Relaxed structures: Ta4GaAlC2

In Ta4GaAlC2, every Al atom was replaced by Zn, Ge or In. Each began in the structure of Ta4GaAlC2, and the atoms and the lattice relaxed within its symmetry.

Ta4GaAlC2 (P-6m2), relaxed in SOGGA (VASP):
{"group": "P-6m2", "cell": {"a": 3.07, "c": 13.702}, "sites": [["Al", "1b", 0, 0, 0.5], ["C", "2h", "1/3", "2/3", 0.2477], ["Ga", "1e", "2/3", "1/3", 0], ["Ta", "2g", 0, 0, 0.1573], ["Ta", "2i", "2/3", "1/3", 0.338]]}

Ta4GaAlC2 (P-6m2), relaxed in r2SCAN+D3(BJ)-ATM+SOC (our DFT code):
{"group": "P-6m2", "cell": {"a": 3.08, "c": 13.726}, "sites": [["Al", "1b", 0, 0, 0.5], ["C", "2h", "1/3", "2/3", 0.2478], ["Ga", "1e", "2/3", "1/3", 0], ["Ta", "2g", 0, 0, 0.1571], ["Ta", "2i", "2/3", "1/3", 0.3387]]}

Ta4GaZnC2 (P-6m2), relaxed in SOGGA (VASP):
{"group": "P-6m2", "cell": {"a": 3.092, "c": 13.498}, "sites": [["C", "2h", "1/3", "2/3", 0.2504], ["Ga", "1e", "2/3", "1/3", 0], ["Ta", "2g", 0, 0, 0.1596], ["Ta", "2i", "2/3", "1/3", 0.3387], ["Zn", "1b", 0, 0, 0.5]]}

Ta4GaZnC2 (P-6m2), relaxed in r2SCAN+D3(BJ)-ATM+SOC (our DFT code):
{"group": "P-6m2", "cell": {"a": 3.101, "c": 13.534}, "sites": [["C", "2h", "1/3", "2/3", 0.2502], ["Ga", "1e", "2/3", "1/3", 0], ["Ta", "2g", 0, 0, 0.1587], ["Ta", "2i", "2/3", "1/3", 0.3389], ["Zn", "1b", 0, 0, 0.5]]}

Ta4GaGeC2 (P-6m2), relaxed in SOGGA (VASP):
{"group": "P-6m2", "cell": {"a": 3.144, "c": 12.976}, "sites": [["C", "2h", "1/3", "2/3", 0.2541], ["Ga", "1e", "2/3", "1/3", 0], ["Ge", "1b", 0, 0, 0.5], ["Ta", "2g", 0, 0, 0.1627], ["Ta", "2i", "2/3", "1/3", 0.3465]]}

Ta4GaGeC2 (P-6m2), relaxed in r2SCAN+D3(BJ)-ATM+SOC (our DFT code):
{"group": "P-6m2", "cell": {"a": 3.175, "c": 12.871}, "sites": [["C", "2h", "1/3", "2/3", 0.2547], ["Ga", "1e", "2/3", "1/3", 0], ["Ge", "1b", 0, 0, 0.5], ["Ta", "2g", 0, 0, 0.163], ["Ta", "2i", "2/3", "1/3", 0.3475]]}

Ta4GaInC2 (P-6m2), relaxed in PBEsol (our DFT code):
{"group": "P-6m2", "cell": {"a": 3.116, "c": 13.912}, "sites": [["C", "2h", "1/3", "2/3", 0.2407], ["Ga", "1e", "2/3", "1/3", 0], ["In", "1b", 0, 0, 0.5], ["Ta", "2g", 0, 0, 0.1534], ["Ta", "2i", "2/3", "1/3", 0.3272]]}

Ta4GaInC2 (P-6m2), relaxed in SOGGA (VASP):
{"group": "P-6m2", "cell": {"a": 3.107, "c": 13.917}, "sites": [["C", "2h", "1/3", "2/3", 0.2409], ["Ga", "1e", "2/3", "1/3", 0], ["In", "1b", 0, 0, 0.5], ["Ta", "2g", 0, 0, 0.1534], ["Ta", "2i", "2/3", "1/3", 0.3274]]}

Ta4GaInC2 (P-6m2), relaxed in r2SCAN+D3(BJ)-ATM+SOC (our DFT code):
{"group": "P-6m2", "cell": {"a": 3.12, "c": 13.957}, "sites": [["C", "2h", "1/3", "2/3", 0.2405], ["Ga", "1e", "2/3", "1/3", 0], ["In", "1b", 0, 0, 0.5], ["Ta", "2g", 0, 0, 0.1528], ["Ta", "2i", "2/3", "1/3", 0.3273]]}

Ta4GaInC2 (P-6m2), held on the lattice of Ta4GaAlC2, relaxed in r2SCAN (our DFT code):
{"group": "P-6m2", "cell": {"a": 3.087, "c": 13.769}, "sites": [["C", "2h", "1/3", "2/3", 0.2407], ["Ga", "1e", "2/3", "1/3", 0], ["In", "1b", 0, 0, 0.5], ["Ta", "2g", 0, 0, 0.1519], ["Ta", "2i", "2/3", "1/3", 0.3287]]}

Ta4GaInC2 (P-6m2), held on the lattice of Ta4GaAlC2, relaxed in PBEsol (our DFT code):
{"group": "P-6m2", "cell": {"a": 3.078, "c": 13.695}, "sites": [["C", "2h", "1/3", "2/3", 0.2409], ["Ga", "1e", "2/3", "1/3", 0], ["In", "1b", 0, 0, 0.5], ["Ta", "2g", 0, 0, 0.1524], ["Ta", "2i", "2/3", "1/3", 0.3287]]}

Ta4GaInC2 (P-6m2), held on the lattice of Ta4GaAlC2, relaxed in SOGGA (VASP):
{"group": "P-6m2", "cell": {"a": 3.07, "c": 13.702}, "sites": [["C", "2h", "1/3", "2/3", 0.2411], ["Ga", "1e", "2/3", "1/3", 0], ["In", "1b", 0, 0, 0.5], ["Ta", "2g", 0, 0, 0.1524], ["Ta", "2i", "2/3", "1/3", 0.3289]]}

Ta4GaInC2 (P-6m2), held on the lattice of Ta4GaAlC2, relaxed in r2SCAN+D3(BJ)-ATM+SOC (our DFT code):
{"group": "P-6m2", "cell": {"a": 3.08, "c": 13.726}, "sites": [["C", "2h", "1/3", "2/3", 0.2408], ["Ga", "1e", "2/3", "1/3", 0], ["In", "1b", 0, 0, 0.5], ["Ta", "2g", 0, 0, 0.1518], ["Ta", "2i", "2/3", "1/3", 0.3289]]}
